Relaxed structures from a DFT study of Cl on O's site in amorphous In-Ga-Zn oxide (In:Ga:Zn = 2:1:1)

They can include metastable forms and reference structures, such as a clean host or a free molecule. Learned potentials proposed many of the starting structures, and made any amorphous part.

A periodic cell (ClGa18In36O98Zn18, charge +1), relaxed in r2SCAN:
171
Lattice="13.0015 0 0 0 13.0015 0 0 0 13.0015" pbc="T T T"
O 0.455 0.491 0.098
Zn 7.279 2.844 0.112
In 2.776 3.671 0.132
O 12.104 6.344 0.136
O 0.756 4.161 0.205
Ga 2.136 12.657 0.39
In 9.554 12.651 0.427
O 7.755 6.285 0.508
O 6.614 0.979 0.554
In 1.149 6.407 0.601
O 11.247 11.411 0.569
Ga 7.801 8.136 0.727
O 9.58 8.692 0.67
O 4.481 10.699 0.734
O 5.683 3.934 0.831
In 3.844 8.71 0.766
O 3.192 5.573 0.905
Ga 9.185 5.219 0.966
Zn 4.751 1.449 1.07
O 5.391 7.415 1.083
O 1.903 8.282 1.241
O 11.365 3.578 1.297
O 1.112 11.277 1.35
Ga 9.997 2.422 1.498
O 8.464 3.587 1.672
O 12.127 8.683 1.725
O 3.244 0.035 1.865
Ga 0.781 9.538 1.915
In 12.498 12.663 1.873
O 8.866 11.469 2.032
O 10.566 0.749 2.11
In 10.41 9.932 2.129
In 0.227 3.522 2.226
O 2.488 3.242 2.266
O 10.032 5.944 2.411
O 7.325 8.8 2.432
Zn 6.907 0.71 2.548
Ga 2.982 5.001 2.745
O 1.036 5.531 2.676
In 4.241 11.397 2.707
O 0.359 1.449 2.812
O 5.443 2.025 2.832
Zn 7.261 10.666 2.751
Zn 2.412 1.41 2.925
In 6.297 3.994 2.878
Zn 11.35 7.269 2.88
O 4.234 9.278 3.134
In 5.655 7.617 3.158
O 6.112 12.063 3.275
O 4.736 5.507 3.38
O 11.465 11.343 3.412
O 7.419 5.575 3.735
O 8.289 1.123 3.817
O 10.08 8.623 3.834
O 0.915 9.592 3.764
In 9.642 12.468 3.834
Ga 9.236 5.301 3.923
O 9.989 3.65 4.339
Cl 2.806 7.274 4.504
O 0.612 12.363 4.533
O 3.065 1.327 4.738
Zn 5.042 1.644 4.708
O 2.597 4.574 4.699
O 11.853 6.436 4.658
Zn 8.337 9.102 4.683
Ga 12.769 10.714 4.694
O 8.257 11.081 4.719
O 3.486 11.578 4.669
In 12.588 1.215 4.788
O 0.041 3.495 4.767
In 0.796 5.789 4.774
In 2.744 9.673 4.851
Ga 9.265 2.094 5.042
O 5.995 3.466 5.036
O 6.541 8.01 5.076
O 10.642 0.83 5.163
Zn 11.404 4.406 5.456
In 4.546 4.901 5.492
Zn 6.665 11.902 5.479
O 9.391 6.136 5.615
Zn 7.409 6.354 5.619
Ga 2.245 12.669 5.567
In 2.006 2.899 5.791
In 10.744 7.955 5.826
O 5.827 0.497 6.009
O 11.922 9.749 6.031
O 1.04 1.154 6.303
O 1.506 10.69 6.39
O 8.899 8.747 6.546
O 8.661 2.393 6.714
Zn 6.976 3.356 6.701
O 3.659 8.996 6.723
O 3.807 3.332 6.768
O 0.975 6.427 6.772
In 5.734 8.712 6.898
O 4.766 6.324 6.982
O 6.624 10.611 7.127
O 7.35 5.266 7.242
O 11.333 4.608 7.345
O 3.02 12.689 7.43
In 2.836 7.005 7.471
In 4.93 0.768 7.838
In 9.387 5.534 7.833
In 8.924 10.349 7.778
In 12.876 10.384 7.829
O 10.76 7.182 7.947
In 2.979 10.62 8
O 9.397 12.312 8.077
O 12.576 12.478 8.105
In 8.263 1.073 8.346
O 6.419 2.343 8.259
O 0.478 2.809 8.349
In 12.661 6.086 8.344
In 1.215 0.805 8.373
Ga 3.709 3.654 8.563
O 2.509 5.069 8.725
O 6.062 8.05 8.826
O 10.934 10.161 8.767
O 3.404 1.84 8.918
In 6.128 6.017 8.893
O 6.471 12.794 8.946
In 11.488 3.19 8.968
Ga 10.995 12.641 9.014
O 10.39 1.423 9.115
Ga 6.287 10.972 9.079
O 12.925 8.016 9.173
O 1.391 10.384 9.299
O 4.568 10.382 9.262
O 9.592 4.121 9.432
O 2.982 7.747 9.371
Ga 11.122 8.428 9.367
O 5.178 4.284 9.464
O 7.848 10.025 9.598
O 8.088 6.306 9.755
Zn 1.206 3.743 9.877
Ga 6.378 2.918 10.101
O 12.547 4.836 10.059
Zn 4.663 8.518 10.168
O 1.245 1.152 10.436
O 7.957 1.732 10.376
Zn 8.119 8.143 10.405
In 3.12 5.907 10.613
In 1.427 8.723 10.619
Ga 8.703 4.921 10.83
O 10.114 8.038 10.805
O 11.597 12.625 10.857
In 3.287 1.346 10.972
Zn 9.797 1.872 11.03
O 2.773 3.784 11.03
O 5.337 1.712 11.051
O 5.058 6.54 11.051
O 11.706 2.508 11.278
O 5.921 11.385 11.254
In 6.804 0.27 11.46
Ga 12.758 0.988 11.472
O 7.155 4.078 11.455
O 1.637 6.87 11.626
Zn 7.692 10.447 11.648
O 3.535 9.251 11.666
O 12.743 9.364 11.776
Zn 12.073 11.077 11.833
O 8.536 12.1 11.77
O 3.013 12.306 11.789
Ga 4.262 10.963 11.89
O 7.206 8.701 12.077
In 11.923 4.441 12.224
O 9.838 4.897 12.265
In 11.261 8.105 12.581
In 5.788 5.75 12.835
O 9.294 1.704 12.907
O 3.191 1.691 12.999

A periodic cell (ClGa18In36O98Zn18, charge +1), relaxed in HSE06:
171
Lattice="13.0015 0 0 0 13.0015 0 0 0 13.0015" pbc="T T T"
O 0.444 0.508 0.139
Zn 7.227 2.899 0.134
In 2.821 3.709 0.15
O 0.778 4.162 0.152
In 3.586 8.37 0.323
Ga 2.075 12.595 0.447
In 9.552 12.593 0.37
O 7.766 6.328 0.528
O 6.61 1.044 0.569
O 11.244 11.396 0.56
In 1.118 6.373 0.684
Ga 7.847 8.185 0.679
O 9.628 8.67 0.678
O 5.691 4.023 0.844
O 4.053 10.422 0.824
Ga 9.177 5.23 0.976
O 3.135 5.575 1.002
O 5.245 7.424 1.026
Zn 4.727 1.408 1.115
O 11.387 3.536 1.231
Ga 10.005 2.393 1.415
O 1.867 8.219 1.412
O 1.021 11.278 1.382
O 8.508 3.57 1.599
O 12.116 8.684 1.752
O 3.24 0.012 1.85
In 12.443 12.682 1.893
Ga 0.772 9.536 1.969
O 8.864 11.458 1.986
O 10.542 0.736 2.081
In 0.245 3.469 2.134
In 10.391 9.926 2.14
O 2.481 3.221 2.26
O 7.254 8.82 2.316
O 10.08 5.898 2.415
Zn 6.877 0.735 2.563
O 0.936 5.438 2.687
Zn 7.255 10.671 2.727
In 4.179 11.301 2.705
O 0.323 1.465 2.835
O 5.422 2.06 2.845
Ga 2.958 4.978 2.79
Zn 2.393 1.385 2.932
In 6.239 4.016 2.902
Zn 11.317 7.287 2.92
In 5.569 7.724 3.079
O 6.044 12.063 3.166
O 4.737 5.541 3.402
O 11.411 11.343 3.395
O 4.427 9.38 3.593
O 7.506 5.417 3.745
O 8.283 1.129 3.801
O 0.896 9.648 3.809
In 9.6 12.473 3.79
Ga 9.309 5.243 3.937
O 10.061 8.635 3.86
O 10.04 3.607 4.393
Cl 2.681 7.307 4.379
O 0.526 12.404 4.544
O 8.19 11.09 4.617
O 3.376 11.641 4.619
O 3.013 1.368 4.75
Zn 4.984 1.67 4.722
O 2.581 4.577 4.683
O 11.86 6.458 4.687
Ga 12.708 10.758 4.668
In 12.564 1.255 4.821
In 0.779 5.771 4.766
Zn 8.326 9.137 4.773
O 0.053 3.476 4.902
In 2.721 9.709 4.908
Ga 9.26 2.06 5.048
O 6.623 7.918 5.001
O 10.628 0.795 5.142
O 5.938 3.482 5.074
Zn 6.511 11.859 5.346
Zn 11.417 4.385 5.52
In 4.504 4.916 5.482
O 9.426 6.12 5.631
Zn 7.432 6.256 5.563
Ga 2.181 12.682 5.586
In 1.977 2.909 5.816
In 10.778 7.959 5.835
O 5.772 0.487 5.977
O 11.93 9.799 6.047
O 1.03 1.144 6.334
O 1.536 10.823 6.411
O 9.003 8.819 6.589
O 8.615 2.314 6.708
Zn 6.964 3.342 6.716
In 5.596 8.567 6.7
O 3.737 3.394 6.791
O 0.979 6.374 6.769
O 3.527 8.955 6.756
O 6.38 10.499 6.841
O 4.723 6.373 6.901
O 7.373 5.262 7.258
O 11.334 4.59 7.396
In 2.801 6.979 7.49
O 3.036 12.728 7.482
In 4.94 0.751 7.836
In 9.412 5.558 7.844
In 12.912 10.518 7.781
In 9.209 10.297 7.908
O 10.846 7.168 7.951
In 3.014 10.659 8.008
O 9.502 12.281 8.154
O 12.633 12.555 8.181
In 8.25 1.008 8.332
O 6.391 2.308 8.254
In 1.286 0.875 8.401
O 0.499 2.84 8.369
In 12.717 5.979 8.35
Ga 3.72 3.672 8.587
O 6.005 8.056 8.671
Ga 6.338 10.885 8.677
O 2.519 5.088 8.767
O 11.113 10.07 8.834
O 6.528 12.701 8.801
In 6.17 6.056 8.899
O 3.423 1.862 8.96
In 11.515 3.198 9.015
O 10.384 1.468 9.107
Ga 11.061 12.746 9.073
O 1.396 10.307 9.227
O 4.647 10.483 9.211
O 9.626 4.162 9.449
O 5.225 4.313 9.419
O 2.989 7.717 9.377
O 0.014 7.763 9.379
Ga 11.277 8.33 9.409
O 7.82 10.011 9.473
O 8.116 6.334 9.752
Zn 1.243 3.682 9.959
Zn 4.677 8.613 10.012
Ga 6.385 2.91 10.075
O 12.596 4.796 10.102
O 7.942 1.705 10.332
Zn 8.238 8.154 10.431
O 1.266 1.27 10.479
In 3.181 5.936 10.617
In 1.472 8.729 10.611
Ga 8.716 4.935 10.832
O 10.189 8.067 10.814
O 11.656 12.654 10.885
In 3.321 1.312 11.011
O 5.356 1.686 11.004
Zn 9.774 1.873 11.009
O 5.116 6.563 11.044
O 2.833 3.877 11.068
O 11.696 2.512 11.283
O 7.177 4.068 11.43
In 6.824 0.301 11.527
Ga 12.783 1.031 11.515
O 3.538 9.359 11.468
Zn 7.54 10.494 11.508
O 5.849 11.494 11.585
O 8.53 12.085 11.707
O 12.813 9.38 11.785
O 2.947 12.316 11.845
O 2.084 7.111 11.924
Zn 12.127 11.093 11.859
O 7.263 8.71 12.023
Ga 4.201 10.988 12.055
In 11.913 4.441 12.216
O 9.843 4.952 12.27
In 11.315 8.151 12.598
In 5.849 5.8 12.823
O 9.318 1.626 12.862
O 3.242 1.752 12.995
O 12.182 6.375 12.999

A periodic cell (ClGa18In36O98Zn18, charge -1), relaxed in r2SCAN:
171
Lattice="13.0015 0 0 0 13.0015 0 0 0 13.0015" pbc="T T T"
O 0.487 0.454 0.008
O 3.198 1.667 0.038
Zn 7.294 2.796 0.148
O 12.113 6.348 0.056
In 2.795 3.658 0.25
O 0.764 4.15 0.289
O 7.915 6.291 0.41
Ga 2.167 12.675 0.392
In 9.537 12.687 0.408
O 11.239 11.464 0.526
O 6.611 0.909 0.554
In 1.137 6.413 0.642
O 9.588 8.769 0.607
Ga 7.831 8.139 0.678
In 3.883 8.548 0.747
O 5.742 3.951 0.812
O 4.468 10.588 0.8
Ga 9.317 5.203 0.946
O 3.18 5.588 0.989
O 5.528 7.334 0.99
Zn 4.743 1.304 1.13
O 11.332 3.659 1.324
O 1.911 8.301 1.27
O 1.112 11.296 1.324
Ga 10 2.453 1.498
O 8.486 3.632 1.694
O 12.111 8.684 1.665
In 12.52 12.712 1.842
Ga 0.752 9.566 1.861
O 3.284 12.978 1.862
O 8.854 11.512 2.015
O 10.576 0.782 2.052
In 10.419 9.969 2.091
O 2.509 3.259 2.37
In 0.196 3.612 2.359
O 10.053 6.007 2.419
O 7.369 8.785 2.394
Zn 6.923 0.653 2.59
O 0.392 1.488 2.713
O 0.989 5.656 2.69
Zn 7.282 10.649 2.744
O 5.503 2.015 2.82
Ga 2.933 5.045 2.812
In 4.173 11.279 2.769
In 6.279 3.997 2.869
Zn 11.383 7.318 2.915
Zn 2.416 1.401 3.008
O 4.237 8.928 3.037
In 5.806 7.47 3.107
O 11.495 11.395 3.318
O 6.068 11.995 3.289
O 4.727 5.554 3.41
O 7.382 5.64 3.705
O 0.807 9.558 3.729
O 8.349 1.141 3.8
O 10.103 8.675 3.817
In 9.705 12.487 3.825
Ga 9.207 5.344 3.898
O 9.994 3.741 4.36
O 0.68 12.434 4.373
O 3.311 0.828 4.568
O 12.93 3.462 4.643
In 2.74 9.021 4.602
O 3.374 11.039 4.643
Zn 5.059 1.583 4.706
O 2.538 4.837 4.687
In 1.164 6.62 4.655
O 12.023 6.605 4.698
Zn 8.374 9.123 4.716
Ga 12.821 10.821 4.663
O 8.3 11.094 4.675
In 12.717 1.279 4.763
Ga 9.363 2.134 5.014
O 5.977 3.448 5.028
O 10.736 0.871 5.103
O 6.578 8.052 5.087
Zn 11.549 4.685 5.31
Ga 2.339 12.475 5.441
In 4.483 4.837 5.469
Zn 6.714 11.879 5.461
O 9.432 6.223 5.559
Zn 7.439 6.416 5.643
In 10.845 8.11 5.824
O 5.974 0.508 6.025
O 11.678 10.153 5.95
O 1.258 1.38 6.151
In 1.503 3.528 6.199
O 1.387 10.987 6.376
O 3.575 8.827 6.649
O 8.972 8.772 6.564
O 8.688 2.365 6.681
O 3.609 3.343 6.7
Zn 7.011 3.335 6.658
O 1.108 5.606 6.756
In 5.66 8.758 6.87
O 4.75 6.242 6.976
Cl 0.56 8.263 6.988
O 6.666 10.606 7.085
O 7.397 5.253 7.204
O 11.341 4.594 7.262
O 3.119 12.633 7.404
In 2.794 6.839 7.499
In 4.957 0.693 7.804
In 9.441 5.547 7.753
In 9.01 10.348 7.818
In 12.793 10.634 7.757
O 10.823 7.173 7.918
In 2.887 10.521 7.865
O 9.459 12.321 8.123
O 12.6 12.702 8.101
In 1.383 0.886 8.188
O 6.421 2.32 8.222
O 0.556 2.905 8.187
In 8.257 1.06 8.306
In 12.703 6.005 8.328
Ga 3.802 3.613 8.486
O 2.593 4.98 8.844
In 6.15 6.013 8.849
O 6.073 8.042 8.766
O 11.003 10.079 8.782
O 3.465 1.818 8.908
In 11.521 3.206 8.892
Ga 6.276 10.941 9.021
O 6.497 12.767 8.957
Ga 11.029 12.778 9.032
O 10.376 1.508 9.101
O 4.567 10.299 9.053
O 1.33 10.284 9.234
O 9.638 4.168 9.392
O 5.237 4.256 9.423
O 2.969 7.663 9.373
Ga 11.165 8.344 9.392
O 7.846 10.035 9.576
O 8.097 6.317 9.732
O 12.797 7.577 9.71
Zn 1.284 3.631 9.909
Ga 6.415 2.907 10.08
O 12.616 4.681 10.052
Zn 4.642 8.515 10.095
O 1.251 1.338 10.325
O 7.967 1.724 10.344
Zn 8.107 8.15 10.38
In 1.419 8.661 10.62
In 3.187 5.85 10.681
Ga 8.749 4.95 10.799
O 10.066 8.094 10.807
O 11.649 12.636 10.819
In 3.301 1.398 10.994
Zn 9.78 1.974 11.034
O 5.139 6.508 10.987
O 5.362 1.726 11.05
O 2.826 3.74 11.146
O 5.878 11.353 11.22
O 11.689 2.472 11.318
In 6.783 0.246 11.427
Ga 12.805 1.005 11.41
O 7.202 4.082 11.432
O 3.592 9.227 11.643
Zn 7.693 10.452 11.619
O 1.816 6.897 11.746
O 8.525 12.11 11.749
Zn 12.13 11.109 11.839
O 3.05 12.311 11.79
O 12.823 9.409 11.853
O 7.195 8.712 12.045
Ga 4.264 10.933 11.974
In 11.987 4.414 12.208
O 9.892 4.819 12.22
In 11.283 8.13 12.537
In 5.972 5.704 12.722
O 9.234 1.756 12.908

A periodic cell (ClGa18In36O98Zn18, charge -1), relaxed in HSE06:
171
Lattice="13.0015 0 0 0 13.0015 0 0 0 13.0015" pbc="T T T"
O 0.492 0.485 0.024
O 3.233 1.694 0.021
O 12.142 6.359 0.039
Zn 7.3 2.835 0.159
In 2.757 3.65 0.242
O 0.753 4.155 0.285
O 7.88 6.317 0.427
Ga 2.148 12.661 0.405
In 9.537 12.662 0.39
O 11.24 11.461 0.51
O 6.617 0.964 0.582
In 1.144 6.4 0.649
O 9.617 8.743 0.63
Ga 7.855 8.17 0.655
In 3.823 8.562 0.732
O 5.778 3.994 0.84
O 4.319 10.594 0.813
Ga 9.276 5.223 0.948
O 3.167 5.549 0.997
O 5.441 7.345 0.981
Zn 4.736 1.325 1.15
O 11.37 3.624 1.315
O 1.875 8.3 1.285
O 1.072 11.311 1.331
Ga 10.02 2.442 1.44
O 8.528 3.619 1.654
O 12.1 8.698 1.68
In 12.486 12.732 1.816
Ga 0.736 9.579 1.877
O 3.264 12.995 1.861
O 10.559 0.771 2.024
O 8.869 11.501 1.999
In 10.416 9.972 2.099
O 7.319 8.8 2.333
O 2.475 3.244 2.37
In 0.201 3.597 2.367
O 10.06 5.984 2.418
Zn 6.9 0.679 2.619
O 0.36 1.462 2.743
O 0.985 5.645 2.689
Zn 7.291 10.657 2.733
O 5.478 2.037 2.846
Ga 2.919 5.028 2.81
In 4.143 11.284 2.764
In 6.237 4.008 2.898
Zn 11.357 7.327 2.928
Zn 2.382 1.384 3.024
In 5.764 7.508 3.074
O 4.203 8.932 3.066
O 6.039 11.992 3.248
O 11.478 11.416 3.31
O 4.722 5.567 3.414
O 7.415 5.563 3.703
O 0.785 9.598 3.735
O 8.355 1.147 3.789
O 10.101 8.696 3.837
In 9.682 12.495 3.806
Ga 9.233 5.317 3.903
O 10.001 3.731 4.407
O 0.653 12.433 4.491
O 3.261 0.825 4.595
O 12.933 3.466 4.639
In 1.171 6.63 4.639
In 2.695 9.042 4.628
O 3.365 11.04 4.625
O 8.259 11.109 4.629
Zn 5.003 1.601 4.729
O 2.53 4.839 4.678
O 12.029 6.615 4.703
Ga 12.765 10.835 4.651
In 12.712 1.287 4.791
Zn 8.379 9.158 4.782
Ga 9.362 2.116 5.022
O 6.618 7.99 5.035
O 10.733 0.859 5.083
O 5.942 3.47 5.06
Zn 11.563 4.685 5.323
Zn 6.599 11.835 5.396
In 4.456 4.857 5.467
Ga 2.346 12.436 5.465
O 9.442 6.228 5.56
Zn 7.441 6.334 5.603
In 10.866 8.108 5.828
O 5.928 0.495 5.999
O 11.693 10.163 5.986
O 1.228 1.446 6.179
In 1.496 3.55 6.204
O 1.467 10.933 6.416
O 9.035 8.832 6.598
O 8.657 2.302 6.676
Zn 7.003 3.318 6.678
O 3.587 3.39 6.712
O 3.524 8.813 6.671
O 1.122 5.613 6.766
In 5.585 8.579 6.769
O 4.741 6.299 6.918
O 6.415 10.494 6.891
Cl 0.528 8.246 7.001
O 7.412 5.253 7.225
O 11.348 4.601 7.276
O 3.118 12.646 7.423
In 2.782 6.846 7.515
In 4.967 0.671 7.802
In 9.454 5.557 7.755
In 12.873 10.636 7.763
O 10.834 7.169 7.943
In 9.231 10.321 7.912
In 2.942 10.526 7.909
O 9.538 12.308 8.146
O 12.667 12.698 8.11
In 1.411 0.929 8.191
O 6.419 2.272 8.221
O 0.557 2.933 8.217
In 8.251 0.999 8.293
In 12.717 5.983 8.325
Ga 3.812 3.619 8.496
O 6.017 8.034 8.716
Ga 6.301 10.855 8.748
O 11.128 10.049 8.841
O 6.537 12.674 8.823
O 3.481 1.825 8.91
In 11.531 3.23 8.917
O 2.626 5.001 8.855
In 6.178 6.027 8.889
Ga 11.101 12.831 9.024
O 10.402 1.529 9.078
O 4.585 10.374 9.148
O 1.374 10.262 9.25
O 5.287 4.249 9.372
O 9.652 4.192 9.392
O 2.979 7.66 9.383
Ga 11.251 8.303 9.424
O 7.837 10.016 9.474
O 12.865 7.527 9.713
O 8.105 6.326 9.755
Zn 1.292 3.648 9.928
Ga 6.43 2.879 10.059
O 12.617 4.692 10.068
Zn 4.639 8.548 10.077
O 1.272 1.36 10.334
O 7.969 1.672 10.311
Zn 8.183 8.151 10.406
In 1.441 8.656 10.633
In 3.195 5.866 10.689
Ga 8.752 4.939 10.802
O 10.122 8.107 10.816
O 11.69 12.66 10.811
In 3.316 1.392 10.994
O 5.373 1.696 11.012
Zn 9.787 1.931 11.007
O 5.155 6.47 10.989
O 2.84 3.768 11.149
O 11.696 2.485 11.316
Ga 12.828 1.033 11.419
O 7.223 4.043 11.413
O 5.858 11.446 11.384
In 6.803 0.273 11.503
Zn 7.592 10.488 11.514
O 3.594 9.242 11.639
O 8.527 12.102 11.738
O 1.882 6.932 11.791
O 12.813 9.402 11.82
Zn 12.13 11.111 11.822
O 3.003 12.326 11.793
O 7.235 8.723 12.018
Ga 4.226 10.958 11.976
In 11.974 4.42 12.226
O 9.889 4.869 12.233
In 11.308 8.136 12.562
In 5.946 5.731 12.752
O 9.258 1.719 12.872
